Relaxed surfaces of Co3O2F4 (P42/mnm)

Miller indices refer to the conventional cell with roughly a = 4.6 Å, c = 9.0 Å. A slab's termination, or an adsorbate's site, needn't be the most stable one. Unless it was free, the lattice is the bulk crystal's, which may come from another functional.

A (110) slab (24 Co, 32 F and 16 O atoms, net moment 3 μB), relaxed in r2SCAN with the first 30 atoms held:
72
Lattice="6.4969 0 0 0 9.0211 0 0 0 26.588" pbc="T T F"
Co 0 0 11.67
Co 3.248 1.299 11.67
F 1.276 1.571 11.67
F 5.221 1.571 11.67
Co 0 3.212 11.67
O 1.411 4.511 11.67
Co 3.248 4.511 11.67
O 5.086 4.511 11.67
Co 0 5.809 11.67
F 1.276 7.45 11.67
F 5.221 7.45 11.67
Co 3.248 7.722 11.67
F 3.248 2.94 12.946
F 3.248 6.082 12.946
O 3.248 0 13.081
O 0 0 13.507
F 0 2.94 13.642
F 0 6.082 13.642
Co 3.248 0 14.918
Co 0 1.299 14.918
F 1.972 1.571 14.918
F 4.525 1.571 14.918
Co 3.248 3.212 14.918
Co 0 4.511 14.918
O 1.837 4.511 14.918
O 4.66 4.511 14.918
Co 3.248 5.809 14.918
F 1.972 7.45 14.918
F 4.525 7.45 14.918
Co 0 7.722 14.918
O 0 0 7.192
F 0 2.903 7.154
F 0 6.118 7.154
F 2.044 1.584 8.241
F 4.452 1.584 8.241
F 2.044 7.437 8.241
F 4.452 7.437 8.241
Co 0 4.511 8.251
O 1.88 4.511 8.299
O 4.617 4.511 8.299
Co 0 1.371 8.368
Co 3.248 3.23 8.441
Co 3.248 5.791 8.441
Co 0 7.65 8.368
Co 3.248 0 8.525
O 0 0 9.749
F 0 2.976 9.685
F 0 6.045 9.685
O 3.248 0 10.328
F 3.248 2.909 10.371
F 3.248 6.112 10.371
F 0 2.909 16.217
F 0 6.112 16.217
O 0 0 16.26
O 3.248 0 16.839
F 3.248 2.976 16.903
F 3.248 6.045 16.903
Co 0 0 18.063
Co 0 3.23 18.147
Co 0 5.791 18.147
Co 3.248 1.371 18.22
Co 3.248 7.65 18.22
F 1.204 1.584 18.347
F 5.293 1.584 18.347
O 1.368 4.511 18.289
Co 3.248 4.511 18.337
O 5.129 4.511 18.289
F 1.204 7.437 18.347
F 5.293 7.437 18.347
O 3.248 0 19.396
F 3.248 2.903 19.434
F 3.248 6.118 19.434

A (001) slab (12 Co, 16 F and 8 O atoms), relaxed in r2SCAN with the first 18 atoms held:
36
Lattice="4.594 0 0 0 4.594 0 0 0 30.6936" pbc="T T F"
F 1.395 1.395 11.521
F 3.199 3.199 11.521
Co 0 0 11.793
O 3.596 0.998 13.092
Co 2.297 2.297 13.092
O 0.998 3.596 13.092
Co 0 0 14.39
F 1.395 1.395 14.662
F 3.199 3.199 14.662
F 3.692 0.902 16.031
F 0.902 3.692 16.031
Co 2.297 2.297 16.303
Co 0 0 17.602
O 1.299 1.299 17.602
O 3.295 3.295 17.602
Co 2.297 2.297 18.901
F 3.692 0.902 19.173
F 0.902 3.692 19.173
F 3.581 1.013 7.009
F 1.013 3.581 7.009
Co 2.297 2.297 7.482
Co 0 0 8.487
O 1.277 1.277 8.664
O 3.317 3.317 8.664
Co 2.297 2.297 9.928
F 3.695 0.899 10.149
F 0.899 3.695 10.149
F 1.398 1.398 20.546
F 3.196 3.196 20.546
Co 0 0 20.766
O 3.574 1.02 22.031
O 1.02 3.574 22.031
Co 2.297 2.297 22.21
Co 0 0 23.212
F 1.284 1.284 23.687
F 3.31 3.31 23.687

A (100) slab (18 Co, 24 F and 12 O atoms, net moment 12.3 μB), relaxed in r2SCAN with the first 20 atoms held:
54
Lattice="4.594 0 0 0 9.0211 0 0 0 27.5009" pbc="T T F"
O 3.596 4.511 11.303
O 1.299 0 11.604
F 1.395 2.94 11.7
F 1.395 6.082 11.7
Co 2.297 1.299 12.602
Co 2.297 4.511 12.602
Co 2.297 7.722 12.602
F 3.199 2.94 13.504
F 3.199 6.082 13.504
O 3.295 0 13.6
O 0.998 4.511 13.901
F 0.902 1.571 13.997
F 0.902 7.45 13.997
Co 0 0 14.899
Co 0 3.212 14.899
Co 0 5.809 14.899
F 3.692 1.571 15.801
F 3.692 7.45 15.801
O 3.596 4.511 15.897
O 1.299 0 16.198
F 1.71 2.808 7.003
F 1.71 6.213 7.003
O 1.796 0 7.08
Co 2.443 1.343 8.017
Co 2.055 4.511 8.017
Co 2.443 7.678 8.017
F 3.238 2.926 8.812
F 3.238 6.095 8.812
O 3.395 0 8.864
F 0.918 1.59 9.355
O 0.868 4.511 9.403
F 0.918 7.431 9.355
Co 0.1 0 10.273
Co 4.555 3.167 10.327
Co 4.555 5.854 10.327
F 3.651 1.509 11.147
F 3.651 7.512 11.147
F 1.358 2.989 16.339
F 1.358 6.032 16.339
Co 2.24 1.394 17.133
Co 2.24 7.627 17.133
Co 2.354 4.511 17.29
O 3.203 0 18.028
F 3.273 2.877 18.113
F 3.273 6.144 18.113
O 1.163 4.511 18.627
F 1.009 1.493 18.701
F 1.009 7.528 18.701
Co 4.35 0 19.316
Co 0.084 3.129 19.543
Co 0.084 5.892 19.543
F 3.953 1.482 20.452
O 4.062 4.511 20.5
F 3.953 7.539 20.452

A (100) slab (18 Co, 24 F and 12 O atoms, net moment 11.3 μB), relaxed in r2SCAN with the first 20 atoms held:
54
Lattice="4.594 0 0 0 9.0211 0 0 0 27.5009" pbc="T T F"
O 3.596 4.511 11.303
O 1.299 0 11.604
F 1.395 2.94 11.7
F 1.395 6.082 11.7
Co 2.297 1.299 12.602
Co 2.297 4.511 12.602
Co 2.297 7.722 12.602
F 3.199 2.94 13.504
F 3.199 6.082 13.504
O 3.295 0 13.6
O 0.998 4.511 13.901
F 0.902 1.571 13.997
F 0.902 7.45 13.997
Co 0 0 14.899
Co 0 3.212 14.899
Co 0 5.809 14.899
F 3.692 1.571 15.801
F 3.692 7.45 15.801
O 3.596 4.511 15.897
O 1.299 0 16.198
F 1.676 2.823 7.022
F 1.676 6.198 7.022
O 1.772 0 7.098
Co 2.433 1.348 8.022
Co 2.084 4.511 7.99
Co 2.433 7.673 8.022
O 3.387 0 8.838
F 3.278 2.963 8.767
F 3.278 6.058 8.767
O 0.903 4.511 9.334
F 0.915 1.624 9.372
F 0.915 7.398 9.372
Co 0.081 0 10.259
Co 4.561 3.192 10.324
Co 4.561 5.829 10.324
F 3.655 1.543 11.135
F 3.655 7.478 11.135
F 1.376 2.942 16.337
F 1.376 6.079 16.337
Co 2.271 1.327 17.147
Co 2.271 7.694 17.147
Co 2.341 4.511 17.281
O 3.298 0 18.087
F 3.271 2.851 18.103
F 3.271 6.17 18.103
O 1.162 4.511 18.614
F 1.077 1.461 18.743
F 1.077 7.56 18.743
Co 4.422 0 19.39
Co 0.1 3.125 19.538
Co 0.1 5.896 19.538
F 4.009 1.49 20.496
O 4.053 4.511 20.47
F 4.009 7.531 20.496

A (210) slab (36 Co, 48 F and 24 O atoms, net moment 0.8 μB), relaxed in r2SCAN with the first 48 atoms held:
108
Lattice="9.0211 0 0 0 10.2725 0 0 0 27.1049" pbc="T T F"
O 0 1.474 11.119
F 2.94 1.431 11.247
F 6.082 1.431 11.247
Co 0 8.218 11.431
Co 3.212 8.218 11.431
Co 5.809 8.218 11.431
F 2.94 4.733 11.614
F 6.082 4.733 11.614
O 0 4.69 11.742
F 1.571 9.429 11.834
F 7.45 9.429 11.834
O 4.511 9.557 11.877
Co 1.299 1.027 12.458
Co 4.511 1.027 12.458
Co 7.722 1.027 12.458
O 4.511 2.77 13.039
F 1.571 2.898 13.082
F 7.45 2.898 13.082
O 0 7.637 13.173
F 2.94 7.594 13.302
F 6.082 7.594 13.302
Co 0 4.109 13.485
Co 3.212 4.109 13.485
Co 5.809 4.109 13.485
F 2.94 0.624 13.669
F 6.082 0.624 13.669
O 0 0.581 13.797
F 1.571 5.32 13.889
F 7.45 5.32 13.889
O 4.511 5.448 13.931
Co 1.299 7.191 14.512
Co 4.511 7.191 14.512
Co 7.722 7.191 14.512
O 4.511 8.934 15.093
F 1.571 9.062 15.136
F 7.45 9.062 15.136
O 0 3.528 15.228
F 2.94 3.485 15.356
F 6.082 3.485 15.356
Co 0 0 15.54
Co 3.212 0 15.54
Co 5.809 0 15.54
F 2.94 6.787 15.723
F 6.082 6.787 15.723
F 1.571 1.211 15.943
F 7.45 1.211 15.943
O 0 6.744 15.851
O 4.511 1.339 15.986
O 0 9.247 7.233
F 2.941 9.274 7.171
F 6.08 9.274 7.171
Co 4.511 9.481 8.225
Co 1.379 9.194 8.372
Co 7.642 9.194 8.372
F 1.601 0.959 8.725
F 7.42 0.959 8.725
O 4.511 1.001 8.753
O 0 5.572 9.32
F 2.913 5.617 9.271
F 6.108 5.617 9.271
Co 0 1.981 9.4
Co 3.221 2.156 9.429
Co 5.8 2.156 9.429
F 1.561 3.266 9.566
F 7.46 3.266 9.566
F 3.012 8.865 9.555
F 6.009 8.865 9.555
O 4.511 3.509 9.669
O 0 8.79 9.705
Co 4.511 5.243 10.338
Co 1.377 5.164 10.401
Co 7.644 5.164 10.401
O 4.511 6.923 11.056
F 1.609 7.032 11.093
F 7.412 7.032 11.093
Co 1.325 3.102 16.509
Co 7.696 3.102 16.509
Co 4.511 3.024 16.625
O 4.511 4.772 17.251
F 1.552 4.895 17.394
F 7.469 4.895 17.394
O 0 9.621 17.35
F 2.962 9.617 17.398
F 6.059 9.617 17.398
Co 0 6.177 17.534
Co 3.245 6.145 17.563
Co 5.776 6.145 17.563
O 0 2.651 17.82
F 2.88 2.658 17.786
F 6.141 2.658 17.786
F 1.599 7.196 18.144
F 7.422 7.196 18.144
O 4.511 7.391 18.135
Co 1.37 9.181 18.651
Co 7.652 9.181 18.651
Co 4.511 9.242 18.795
O 4.511 0.668 19.311
F 1.496 0.814 19.393
F 7.525 0.814 19.393
Co 0 2.165 19.474
Co 3.123 2.005 19.718
Co 5.898 2.005 19.718
O 0 8.766 19.754
F 2.875 8.814 19.803
F 6.146 8.814 19.803
F 1.478 3.048 20.288
O 4.511 2.981 20.286
F 7.543 3.048 20.288

A (210) slab (36 Co, 48 F and 24 O atoms, net moment 2.4 μB), relaxed in r2SCAN with the first 48 atoms held:
108
Lattice="9.0211 0 0 0 10.2725 0 0 0 27.1049" pbc="T T F"
O 0 1.474 11.119
F 2.94 1.431 11.247
F 6.082 1.431 11.247
Co 0 8.218 11.431
Co 3.212 8.218 11.431
Co 5.809 8.218 11.431
F 2.94 4.733 11.614
F 6.082 4.733 11.614
O 0 4.69 11.742
F 1.571 9.429 11.834
F 7.45 9.429 11.834
O 4.511 9.557 11.877
Co 1.299 1.027 12.458
Co 4.511 1.027 12.458
Co 7.722 1.027 12.458
O 4.511 2.77 13.039
F 1.571 2.898 13.082
F 7.45 2.898 13.082
O 0 7.637 13.173
F 2.94 7.594 13.302
F 6.082 7.594 13.302
Co 0 4.109 13.485
Co 3.212 4.109 13.485
Co 5.809 4.109 13.485
F 2.94 0.624 13.669
F 6.082 0.624 13.669
O 0 0.581 13.797
F 1.571 5.32 13.889
F 7.45 5.32 13.889
O 4.511 5.448 13.931
Co 1.299 7.191 14.512
Co 4.511 7.191 14.512
Co 7.722 7.191 14.512
O 4.511 8.934 15.093
F 1.571 9.062 15.136
F 7.45 9.062 15.136
O 0 3.528 15.228
F 2.94 3.485 15.356
F 6.082 3.485 15.356
Co 0 0 15.54
Co 3.212 0 15.54
Co 5.809 0 15.54
F 2.94 6.787 15.723
F 6.082 6.787 15.723
F 1.571 1.211 15.943
F 7.45 1.211 15.943
O 0 6.744 15.851
O 4.511 1.339 15.986
O 0 9.202 7.227
F 2.943 9.237 7.163
F 6.078 9.237 7.163
Co 4.511 9.462 8.219
Co 1.38 9.166 8.367
Co 7.641 9.166 8.367
F 1.588 0.935 8.718
F 7.433 0.935 8.718
O 4.511 0.974 8.714
F 2.892 5.567 9.218
F 6.13 5.567 9.218
O 0 5.556 9.318
Co 0 1.966 9.409
Co 3.217 2.121 9.409
Co 5.804 2.121 9.409
F 1.556 3.242 9.557
F 7.465 3.242 9.557
F 3.038 8.853 9.552
F 5.983 8.853 9.552
O 0 8.789 9.71
O 4.511 3.446 9.764
Co 4.511 5.241 10.275
Co 1.377 5.149 10.401
Co 7.644 5.149 10.401
O 4.511 6.892 11.003
F 1.619 7.04 11.071
F 7.402 7.04 11.071
Co 1.332 3.103 16.508
Co 7.689 3.103 16.508
Co 4.511 3.026 16.623
O 4.511 4.78 17.255
O 0 9.623 17.344
F 1.549 4.9 17.397
F 7.472 4.9 17.397
F 2.963 9.617 17.4
F 6.058 9.617 17.4
Co 0 6.179 17.525
Co 3.245 6.15 17.565
Co 5.776 6.15 17.565
O 0 2.658 17.818
F 2.883 2.662 17.791
F 6.138 2.662 17.791
F 1.593 7.196 18.145
F 7.428 7.196 18.145
O 4.511 7.398 18.137
Co 1.37 9.185 18.65
Co 7.651 9.185 18.65
Co 4.511 9.243 18.795
O 4.511 0.673 19.312
F 1.5 0.817 19.387
F 7.521 0.817 19.387
Co 0 2.167 19.469
Co 3.123 2.009 19.716
Co 5.898 2.009 19.716
O 0 8.776 19.752
F 2.878 8.817 19.804
F 6.144 8.817 19.804
F 1.48 3.045 20.292
O 4.511 2.992 20.278
F 7.541 3.045 20.292
